Relaxed crystal structures

Sr2FeReO6 (I4/m), relaxed in r2SCAN:
{"group": "I4/m", "cell": {"a": 5.546, "c": 7.936}, "sites": [["Sr", "4d", 0, 0.5, 0.25], ["Fe", "2a", 0, 0, 0], ["Re", "2b", 0, 0, 0.5], ["O", "4e", 0, 0, 0.255], ["O", "8h", 0.225, 0.286, 0]]}

Sr2FeRuO4 (I4/mmm), relaxed in r2SCAN:
{"group": "I4/mmm", "cell": {"a": 5.62, "c": 7.098}, "sites": [["Sr", "4d", 0, 0.5, 0.25], ["Fe", "2a", 0, 0, 0], ["Ru", "2b", 0, 0, 0.5], ["O", "8h", 0.2476, 0.2476, 0]]}

Sr2CrIrO6 (I4/m), relaxed in r2SCAN:
{"group": "I4/m", "cell": {"a": 5.529, "c": 7.734}, "sites": [["Sr", "4d", 0, 0.5, 0.25], ["Cr", "2a", 0, 0, 0], ["Ir", "2b", 0, 0, 0.5], ["O", "4e", 0, 0, 0.2508], ["O", "8h", 0.2086, 0.2873, 0]]}

Sr5Cr3Os3O17 (Cm), relaxed in r2SCAN:
{"group": "Im", "cell": {"a": 5.447, "b": 5.449, "c": 23.613, "beta": 89.98}, "sites": [["Sr", "2a", 0.5, 0, 0.248], ["Sr", "2a", 0.5014, 0, 0.4188], ["Sr", "2a", 0.5014, 0, 0.5839], ["Sr", "2a", 0.5015, 0, 0.7514], ["Sr", "2a", 0.4981, 0, 0.9225], ["Cr", "2a", -0.0023, 0, 0.9963], ["Cr", "2a", 0.0017, 0, 0.3366], ["Cr", "2a", 0.0014, 0, 0.663], ["Os", "2a", 0.0002, 0, 0.1666], ["Os", "2a", 0.0017, 0, 0.5048], ["Os", "2a", 0.0016, 0, 0.834], ["O", "2a", 0.975, 0, 0.2536], ["O", "2a", 0.0243, 0, 0.4205], ["O", "2a", 0.9814, 0, 0.5846], ["O", "2a", 0.0253, 0, 0.7512], ["O", "2a", 0.975, 0, 0.9177], ["O", "4b", 0.2439, 0.2531, 0.9993], ["O", "4b", 0.758, 0.2527, 0.0058], ["O", "4b", 0.2452, 0.2514, 0.1699], ["O", "4b", 0.7589, 0.2519, 0.1636], ["O", "4b", 0.2526, 0.2497, 0.3309], ["O", "4b", 0.7517, 0.2511, 0.3396]]}

Sr2MnRuO6 (P4/m), relaxed in r2SCAN:
{"group": "P4/m", "cell": {"a": 5.45, "c": 15.712}, "sites": [["Sr", "4i", 0, 0.5, 0.117], ["Sr", "4i", 0, 0.5, 0.3694], ["Mn", "1a", 0, 0, 0], ["Mn", "2g", 0, 0, 0.2443], ["Mn", "1c", 0.5, 0.5, 0], ["Ru", "1b", 0, 0, 0.5], ["Ru", "2h", 0.5, 0.5, 0.246], ["Ru", "1d", 0.5, 0.5, 0.5], ["O", "2g", 0, 0, 0.1252], ["O", "2g", 0, 0, 0.373], ["O", "2h", 0.5, 0.5, 0.1225], ["O", "2h", 0.5, 0.5, 0.3719], ["O", "4j", 0.2462, 0.2556, 0], ["O", "8l", 0.2801, 0.215, 0.2474], ["O", "4k", 0.1986, 0.2997, 0.5]]}

Sr2MnOsO6 (P4/m), relaxed in r2SCAN:
{"group": "P4/m", "cell": {"a": 5.475, "c": 15.937}, "sites": [["Sr", "4i", 0, 0.5, 0.1151], ["Sr", "4i", 0, 0.5, 0.3689], ["Mn", "1a", 0, 0, 0], ["Mn", "2g", 0, 0, 0.2444], ["Mn", "1c", 0.5, 0.5, 0], ["Os", "1b", 0, 0, 0.5], ["Os", "2h", 0.5, 0.5, 0.2486], ["Os", "1d", 0.5, 0.5, 0.5], ["O", "2g", 0, 0, 0.1263], ["O", "2g", 0, 0, 0.3767], ["O", "2h", 0.5, 0.5, 0.1308], ["O", "2h", 0.5, 0.5, 0.377], ["O", "4j", 0.2454, 0.2535, 0], ["O", "8l", 0.2834, 0.2152, 0.251], ["O", "4k", 0.1907, 0.3034, 0.5]]}

Sr2MnOsO6 (I-4), relaxed in r2SCAN:
{"group": "I-4", "cell": {"a": 7.747, "c": 15.942}, "sites": [["Sr", "8g", 0.248, 0.2608, 0.1311], ["Sr", "8g", 0.24, 0.253, 0.3689], ["Mn", "2b", 0, 0, 0.5], ["Mn", "4e", 0, 0, 0.2509], ["Mn", "2c", 0, 0.5, 0.25], ["Os", "2a", 0, 0, 0], ["Os", "4f", 0, 0.5, 0.9967], ["Os", "2d", 0, 0.5, 0.75], ["O", "4e", 0, 0, 0.1221], ["O", "4e", 0, 0, 0.3746], ["O", "4f", 0, 0.5, 0.1171], ["O", "4f", 0, 0.5, 0.8718], ["O", "8g", 0.2529, 0.0499, 0.0022], ["O", "8g", 0.2501, 0.0476, 0.4977], ["O", "8g", 0.2496, 0.98, 0.2492], ["O", "8g", 0.0151, 0.2493, 0.2495]]}

Sr5Cr3Ru3O17 (Cm), relaxed in r2SCAN:
{"group": "Im", "cell": {"a": 5.46, "b": 5.461, "c": 23.311, "beta": 89.87}, "sites": [["Sr", "2a", 0.5, 0, 0.247], ["Sr", "2a", 0.5056, 0, 0.4178], ["Sr", "2a", 0.5045, 0, 0.5818], ["Sr", "2a", 0.5051, 0, 0.7508], ["Sr", "2a", 0.4993, 0, 0.9224], ["Cr", "2a", -0.0018, 0, 0.9931], ["Cr", "2a", 0.0072, 0, 0.3368], ["Cr", "2a", 0.0051, 0, 0.6628], ["Ru", "2a", 0.001, 0, 0.1716], ["Ru", "2a", 0.0045, 0, 0.5042], ["Ru", "2a", 0.0062, 0, 0.8316], ["O", "2a", 0.9647, 0, 0.2508], ["O", "2a", 0.0337, 0, 0.4182], ["O", "2a", 0.9802, 0, 0.5841], ["O", "2a", 0.0353, 0, 0.7487], ["O", "2a", 0.9705, 0, 0.9152], ["O", "4b", 0.2435, 0.2515, 0.9977], ["O", "4b", 0.7632, 0.2512, 0.0055], ["O", "4b", 0.2482, 0.2522, 0.1702], ["O", "4b", 0.764, 0.2528, 0.1611], ["O", "4b", 0.2562, 0.248, 0.3269], ["O", "4b", 0.7572, 0.2507, 0.3386]]}

Sr2CoWO6 (I4/m), relaxed in r2SCAN:
{"group": "I4/m", "cell": {"a": 5.504, "c": 8.153}, "sites": [["Sr", "4d", 0, 0.5, 0.25], ["Co", "2a", 0, 0, 0], ["W", "2b", 0, 0, 0.5], ["O", "4e", 0, 0, 0.264], ["O", "8h", 0.2158, 0.2984, 0]]}
